NiPd4 (P-1)

This crystal was derived from MnPd4 (I4/m; itself a constructed crystal) by replacing Mn by Ni.

PBEsol: plane-wave DFT (VASP), gave the structure
SevenNet-0: machine-learned potential, relaxed for itself

Computing times, on virtual CPUs of a shared Intel Xeon server
Method | k-points | One run
PBEsol (VASP) | 7×7×5 | not given
r2SCAN (VASP) | 7×7×5 | not given
SevenNet-0 | n/a | under 1 s on 1 CPU
PBEsol+DMFT (w2dynamics) | 12×12×12 | 20 min on 8 CPUs
One run is the wall time to compute the 10-atom cell from scratch, at fixed geometry with those k-points, plus any analysis of its bands, orbitals and charges, which differs between methods. DMFT's k-points and times are for primitive cells, which can have fewer atoms, and one run covers its bands and all the iterations of its loop.

To within 0.02 Å, the relaxed crystal has the higher symmetry I4/m. In a test of crystals so near a higher symmetry, about one in twenty had stopped over 1 meV per atom short of its minimum. The density of states is a broadened average over interpolated bands, and can be 20% or more from the value at the Fermi level itself. Bulk NiPd4 was computed with one antiparallel order, which can lower its symmetry. At its relaxed geometry under PBEsol, the parallel order ends about 80 meV per magnetic atom lower, so the moment, gap and stability given are not the ground state's.

The crystal is triclinic (P-1). Its 10-atom cell in JSON:
{"lattice_angstrom": [[0.7787, -1.7325, -4.2592], [-4.6703, -0.0126, 0.0007], [2.3304, 5.2154, -4.2627]], "species": ["Ni", "Ni", "Pd", "Pd", "Pd", "Pd", "Pd", "Pd", "Pd", "Pd"], "fractional": [[0.0, 0.0, 0.0], [0.5, 0.5, 0.5], [0.4022, 0.0039, 0.1987], [0.0978, 0.4961, 0.3013], [0.7035, 0.5006, 0.1016], [0.7965, 0.9994, 0.3984], [0.9022, 0.5039, 0.6987], [0.5978, 0.9961, 0.8013], [0.2035, 0.0006, 0.6016], [0.2965, 0.4994, 0.8984]]}

Property | Method and value
Formation energy (eV/atom) | PBEsol gives 0.045, SevenNet-0 gives 0.015
Volume per atom (Å³) | PBEsol gives 13.81, SevenNet-0 gives 14.62
Bulk modulus (GPa) | SevenNet-0 gives 182
Density of states within 0.4 eV of E_F (states/eV per atom) | PBEsol gives 1.82

It has no band gap in PBEsol, and the states at the Fermi level are mainly Pd d and Ni d. Dynamical mean-field theory (PBEsol+DMFT in w2dynamics; U = 8.5 eV and J = 0.93 eV on Ni d; U = 5.1 eV and J = 0.7 eV on Pd d) describes the paramagnet at 600 K. Such results depend on U and J. The paramagnet is a Fermi liquid. It has a mass enhancement of 1.6 and unscreened d moments of up to 0.8 μB.

At 0 K, SevenNet-0 finds no imaginary vibration in a supercell of 80 atoms. In PBEsol it is unstable against its elements.